Relaxed surfaces of MoWO6 (R3)

Miller indices refer to the conventional cell with roughly a = 5.3 Å, c = 13.3 Å. A slab's termination, or an adsorbate's site, needn't be the most stable one. Unless it was free, the lattice is the bulk crystal's, which may come from another functional.

A (11-23) slab (5 Mo, 30 O and 5 W atoms), relaxed in r2SCAN+U with the first 16 atoms held:
40
Lattice="5.3966 0 0 2.5777 8.7647 0 0 0 26.0935" pbc="T T F"
O 5.571 2.643 11.085
O 6.695 6.437 11.071
O 3.997 6.764 11.22
W 5.745 7.833 11.635
O 4.462 0.285 11.758
O 1.755 0.585 11.909
O 2.873 4.399 11.915
Mo 0.472 1.448 12.772
O 4.117 2.433 13.341
O 5.571 7.405 13.355
O 1.42 2.761 13.489
W 3.167 3.83 13.905
O 4.462 5.046 14.027
O 0.295 0.395 14.185
O 1.755 5.346 14.178
Mo 5.869 6.21 15.042
O 2.956 0.186 6.877
Mo 2.783 0.9 8.382
O 1.152 1.733 8.454
O 4.068 2.144 8.612
O 2.642 6.451 8.934
W 5.614 3.184 9.444
O 1.719 4.089 9.397
O 4.466 4.583 9.503
O 5.459 8.427 9.652
Mo 2.998 5.587 10.36
O 2.983 3.416 15.645
O 4.171 7.083 15.662
O 6.828 7.5 15.791
O 2.008 0.944 16.184
W 3.166 8.504 16.209
O 4.741 1.383 16.427
O 5.812 5.077 16.54
Mo 3.24 1.853 17.286
O 3.047 8.174 17.87
O 1.6 2.859 18.066
W 5.756 4.121 18.114
O 4.128 3.368 18.278
O 3.244 0.772 18.551
O 6.037 5.146 19.434

A (11-23) slab (10 Mo, 60 O and 10 W atoms), relaxed in r2SCAN+U with the first 32 atoms held:
80
Lattice="9.1358 0 0 -3.0453 10.3547 0 0 0 26.2356" pbc="T T F"
Mo 0 2.446 11.34
Mo -1.523 7.623 11.34
O 0.451 4.404 11.909
O 5.63 4.413 11.923
O -1.072 9.582 11.909
O 4.108 9.59 11.923
O 1.527 1.907 12.057
O 0.004 7.085 12.057
W 3.045 0.532 12.473
W 1.523 5.71 12.473
O 3.055 4.81 12.595
O 1.532 9.988 12.595
O 4.101 2.316 12.747
O 2.579 7.493 12.747
O 8.076 2.319 12.753
O 6.553 7.497 12.753
Mo 4.568 3.789 13.61
Mo 3.045 8.967 13.61
O 2.585 0.579 14.193
O 6.541 0.57 14.178
O 5.019 5.748 14.178
O 1.062 5.756 14.193
O 6.095 3.251 14.327
O 4.572 8.428 14.327
W 7.613 1.876 14.742
W 6.091 7.053 14.742
O 0.009 0.976 14.865
O -1.513 6.154 14.865
O -0.467 3.659 15.016
O 3.508 3.663 15.022
O -1.989 8.836 15.016
O 1.985 8.84 15.022
O -0.695 8.313 6.764
O 0.838 3.178 6.85
O 5.737 1.744 7.645
O 1.683 7.128 7.904
O 3.071 1.922 8.017
O 2.838 4.88 8.124
W 0.358 8.369 8.095
W 1.921 3.265 8.153
O 1.134 9.977 8.217
O 5.098 10.049 8.322
O 6.414 4.864 8.407
Mo 4.835 1.336 8.991
Mo 3.041 6.435 9.24
O 3.506 8.183 9.467
O -0.524 8.091 9.632
O 1.033 3.1 9.704
O 4.879 3.056 9.78
O 6.103 0.471 9.937
O 4.515 5.803 9.905
W 4.705 9.651 9.932
W 6.192 4.376 10.044
O 7.637 3.34 10.342
O 6.091 8.557 10.378
O 1.88 6.171 10.524
O 8.731 0.903 10.588
O 7.173 6.074 10.633
O 3.482 0.969 10.697
Mo 1.435 0.027 15.786
Mo -0.09 5.15 15.856
O 1.902 1.946 16.416
O 7.304 1.834 16.635
O 0.424 7.188 16.59
O 5.704 7.203 16.614
O 1.532 4.706 16.688
W 1.408 8.618 16.709
O 0.089 9.831 16.748
W 2.79 3.354 16.994
O 4.537 2.258 17.063
O -1.117 5.063 17.194
O -2.529 10.233 17.207
O 4.187 4.923 17.401
O 2.869 7.539 17.495
Mo 5.904 1.417 17.764
Mo 4.415 6.611 17.783
O 2.469 9.994 17.758
O 2.641 3.197 18.689
O 6.196 1.949 19.32
O 4.928 6.776 19.368

A (01-15) slab (5 Mo, 30 O and 5 W atoms), relaxed in r2SCAN+U with the first 13 atoms held:
40
Lattice="5.2746 0 0 2.6373 8.821 0 0 0 26.1348" pbc="T T F"
Mo 5.275 6.892 11.505
O 6.425 8.226 11.685
O 2.284 3.551 11.843
O 3.781 7.713 11.984
W 5.275 0.508 12.655
O 4.124 1.856 12.835
O 5.617 5.993 12.991
O 1.503 1.328 13.144
Mo 2.637 2.95 13.812
O 3.788 4.283 13.992
O 7.559 8.429 14.151
O 1.144 3.771 14.291
W 5.275 5.387 14.962
O 5.122 7.756 6.694
O 1.309 1.175 8.067
W 5.186 8.672 8.124
O 4.161 0.686 8.226
O 2.951 4.942 8.477
Mo 5.235 1.996 9.315
O 6.272 3.393 9.444
O 4.928 7.62 9.553
O 3.708 2.77 9.747
W 2.654 4.589 10.133
O 6.708 5.866 10.562
O 0.377 1.041 10.728
O 4.133 5.351 10.878
O 4.181 6.769 15.194
O 2.984 2.101 15.388
O 6.775 6.144 15.55
Mo 2.637 7.732 16.082
O 1.034 0.476 16.274
O 4.782 4.554 16.591
O 6.322 8.567 16.641
W 2.543 1.088 17.199
O 3.073 6.982 17.52
O 1.669 2.883 17.625
O 4.169 2.048 17.963
Mo 5.279 3.431 17.961
O 2.093 0.47 18.718
O 5.221 4.233 19.428

A (02-21) slab (5 Mo, 30 O and 5 W atoms), relaxed in r2SCAN+U with the first 14 atoms held:
40
Lattice="5.2746 0 0 -2.6373 9.0397 0 0 0 25.7093" pbc="T T F"
Mo 2.637 4.411 11.061
O 4.124 2.96 11.27
O -0.353 7.426 11.585
O 1.503 2.857 11.873
W 0 1.955 12.186
O 3.788 0.502 12.407
O 2.98 4.971 12.705
O 1.144 0.402 12.992
Mo 0 8.546 13.312
O 1.487 7.095 13.521
O -0.353 2.521 13.837
O -1.134 6.992 14.124
W 2.637 6.09 14.437
O 1.151 4.637 14.658
O 2.48 3.203 6.439
O 1.321 0.938 7.752
W 2.535 2.272 7.859
O 4.183 1.456 7.964
O 0.762 6.32 8.502
Mo 5.183 0.131 8.999
O -1.656 7.684 8.992
O 2.248 3.313 9.278
O 1.033 8.497 9.577
W -0.216 6.738 9.871
O -1.377 5.3 10.031
O 0.503 0.935 10.381
O 1.246 5.426 10.763
O 2.965 0.036 14.931
O 3.719 4.657 15.239
Mo -0.002 3.759 15.748
O 1.434 2.328 15.875
O 2.211 6.771 16.126
O 4.141 2.241 16.438
W 2.584 1.475 16.97
O -1.441 8.999 17.123
O 0.308 4.5 17.212
Mo 2.475 7.953 17.545
O 1.021 8.937 17.779
O 2.267 2.231 18.445
O 2.808 7.123 18.958

A (11-20) slab (4 Mo, 24 O and 4 W atoms), relaxed in r2SCAN+U with the first 12 atoms held:
32
Lattice="5.3966 0 0 0.2413 7.5423 0 0 0 25.6487" pbc="T T F"
O 2.752 1.892 11.148
W 2.926 0.156 11.501
Mo 3.05 3.929 11.501
O 2.873 5.657 11.843
O 1.178 0.24 12.645
O 4.332 3.521 12.652
O 3.876 0.247 13.004
O 1.644 3.514 12.988
O 5.571 5.664 13.785
Mo 0.231 0.158 14.138
W 0.348 3.927 14.138
O 5.45 1.886 14.481
O 0.703 0.106 7.261
O 1.465 3.505 7.728
O 5.385 5.609 8.619
Mo 0.228 0.047 8.865
W 0.339 3.828 8.965
O 5.217 1.863 9.066
O 3.863 3.959 9.945
O 1.889 7.349 9.872
O 4.46 7.295 10.346
O 1.271 3.97 10.451
O 3.983 3.961 15.211
O 1.762 7.302 15.27
O 1.164 3.963 15.716
O 4.615 7.345 15.771
O 2.514 1.849 16.532
Mo 3.007 3.855 16.664
W 2.941 0.054 16.771
O 2.689 5.639 16.996
O 4.012 3.496 17.959
O 3.456 0.133 18.388
